Relaxed surfaces of LuGa3 (P63/mmc)

Miller indices refer to the conventional cell with roughly a = 6.2 Å, c = 4.5 Å. A slab's termination, or an adsorbate's site, needn't be the most stable one. Unless it was free, the lattice is the bulk crystal's, which may come from another functional.

A (0001) slab (18 Ga and 6 Lu atoms), relaxed in r2SCAN:
24
Lattice="6.1145 0 0 -3.0573 5.2953 0 0 0 26.4692" pbc="T T F"
Ga 1.453 0.839 7.411
Ga 4.661 0.839 7.411
Ga 3.057 3.617 7.411
Lu 0 3.53 7.711
Ga 0 1.544 9.789
Ga -1.72 4.523 9.789
Ga 1.72 4.523 9.789
Lu 3.057 1.765 9.916
Ga 1.346 0.777 12.092
Ga 4.768 0.777 12.092
Lu 0 3.53 12.069
Ga 3.057 3.741 12.092
Ga 0 1.555 14.378
Lu 3.057 1.765 14.4
Ga -1.711 4.518 14.378
Ga 1.711 4.518 14.378
Lu 0 3.53 16.553
Ga 1.337 0.772 16.681
Ga 4.777 0.772 16.681
Ga 3.057 3.751 16.681
Lu 3.057 1.765 18.758
Ga 0 1.678 19.058
Ga -1.604 4.456 19.058
Ga 1.604 4.456 19.058

A (10-10) slab (18 Ga and 6 Lu atoms), relaxed in r2SCAN:
24
Lattice="4.4917 0 0 0 6.1145 0 0 0 29.5486" pbc="T T F"
Ga 3.369 1.369 7.522
Ga 3.369 4.745 7.522
Ga 1.123 0 8.224
Lu 1.123 3.057 8.597
Lu 3.369 0 10.443
Ga 3.369 3.057 10.481
Ga 1.123 1.681 11.319
Ga 1.123 4.433 11.319
Ga 3.369 1.667 12.922
Ga 3.369 4.448 12.922
Ga 1.123 3.057 13.71
Lu 1.123 0 13.912
Lu 3.369 3.057 15.637
Ga 3.369 0 15.839
Ga 1.123 1.39 16.627
Ga 1.123 4.724 16.627
Ga 3.369 1.376 18.229
Ga 3.369 4.738 18.229
Ga 1.123 0 19.068
Lu 1.123 3.057 19.105
Lu 3.369 0 20.951
Ga 3.369 3.057 21.325
Ga 1.123 1.688 22.027
Ga 1.123 4.426 22.027

A (10-11) slab (24 Ga and 8 Lu atoms), relaxed in r2SCAN:
32
Lattice="6.1145 0 0 3.0573 6.9438 0 0 0 28.2492" pbc="T T F"
Ga 4.502 4.196 7.785
Ga 7.727 4.196 7.785
Ga 6.115 6.208 8.405
Ga 6.115 2.332 8.546
Lu 3.057 6.438 8.925
Lu 3.057 2.064 9.293
Ga 4.692 4.335 10.415
Ga 7.537 4.335 10.415
Ga 1.754 0.039 11.085
Ga 4.36 0.039 11.085
Lu 6.115 2.225 12.04
Ga 3.057 2.268 12.227
Ga 6.115 5.179 12.565
Lu 3.057 5.217 12.787
Ga 1.672 0.446 13.81
Ga 4.443 0.446 13.81
Ga 1.672 3.1 14.439
Ga 4.443 3.1 14.439
Lu 6.115 5.272 15.462
Ga 3.057 5.31 15.684
Ga 3.057 1.277 16.022
Lu 6.115 1.321 16.209
Ga 1.754 3.507 17.164
Ga 4.36 3.507 17.164
Ga 4.48 6.155 17.834
Ga 7.75 6.155 17.834
Lu 3.057 1.482 18.956
Lu 6.115 4.052 19.324
Ga 6.115 1.214 19.703
Ga 3.057 4.281 19.844
Ga 4.67 6.294 20.465
Ga 7.56 6.294 20.465

A (20-21) slab (30 Ga and 10 Lu atoms), relaxed in r2SCAN:
40
Lattice="6.1145 0 0 3.0573 10.4279 0 0 0 25.067" pbc="T T F"
Ga 6.115 0.39 7.507
Ga 1.532 5.218 7.752
Ga 4.583 5.218 7.752
Lu 3.057 0.059 7.926
Ga 1.449 2.582 7.995
Ga 4.666 2.582 7.995
Ga 6.115 7.457 7.957
Lu 3.057 7.778 8.22
Ga 6.115 3.977 9.956
Ga 4.761 9.127 10.127
Ga 7.468 9.127 10.127
Lu 3.057 3.968 10.201
Ga 4.75 6.372 10.278
Ga 7.48 6.372 10.278
Lu 6.115 1.111 10.542
Ga 3.057 1.081 10.616
Ga 6.115 7.831 12.129
Lu 3.057 7.787 12.31
Ga 1.676 2.583 12.456
Ga 4.438 2.583 12.456
Ga 4.733 10.206 12.611
Ga 7.496 10.206 12.611
Lu 6.115 5.002 12.757
Ga 3.057 4.958 12.938
Lu 6.115 1.25 14.525
Ga 3.057 1.28 14.451
Ga 4.422 6.417 14.789
Ga 7.807 6.417 14.789
Ga 1.704 3.662 14.94
Ga 4.41 3.662 14.94
Lu 6.115 8.821 14.866
Ga 3.057 8.812 15.111
Lu 6.115 5.011 16.847
Lu 3.057 2.302 17.141
Ga 3.057 5.332 17.11
Ga 4.506 10.206 17.072
Ga 7.723 10.206 17.072
Ga 4.589 7.571 17.315
Ga 7.64 7.571 17.315
Ga 6.115 1.971 17.56
